Relaxed structures: Na3CaYSe4

In Na3CaYSe4, one Y atom in 4 was replaced by Sr, La or Pb. All runs used one cell of 36 atoms, in which the atoms and the lattice relaxed.

Sr substituting for Y in Na3CaYSe4 (P-43m), 1 in 4, relaxed in PBEsol (Quantum ESPRESSO):
{"group": "I-43m", "cell": {"a": 13.093}, "sites": [["Ca", "8c", 0.2409, 0.2409, 0.7591], ["Na", "24g", 0.0073, 0.2568, 0.2568], ["Se", "8c", 0.1365, 0.1365, 0.1365], ["Se", "24g", 0.1175, 0.1175, 0.6289], ["Sr", "2a", 0, 0, 0], ["Y", "6b", 0, 0, 0.5]]}

La substituting for Y in Na3CaYSe4 (P-43m), 1 in 4, relaxed in PBEsol (Quantum ESPRESSO):
{"group": "I-43m", "cell": {"a": 13.024}, "sites": [["Ca", "8c", 0.2454, 0.2454, 0.7546], ["La", "2a", 0, 0, 0], ["Na", "24g", 0.0037, 0.2539, 0.2539], ["Se", "8c", 0.1291, 0.1291, 0.1291], ["Se", "24g", 0.1203, 0.1203, 0.6263], ["Y", "6b", 0, 0, 0.5]]}

Pb substituting for Y in Na3CaYSe4 (P-43m), 1 in 4, spin-polarized, relaxed in PBEsol (Quantum ESPRESSO):
{"group": "I-43m", "cell": {"a": 13.005}, "sites": [["Ca", "8c", 0.2468, 0.2468, 0.7532], ["Na", "24g", 0.0018, 0.2524, 0.2524], ["Pb", "2a", 0, 0, 0], ["Se", "8c", 0.1274, 0.1274, 0.1274], ["Se", "24g", 0.1215, 0.1215, 0.6248], ["Y", "6b", 0, 0, 0.5]]}
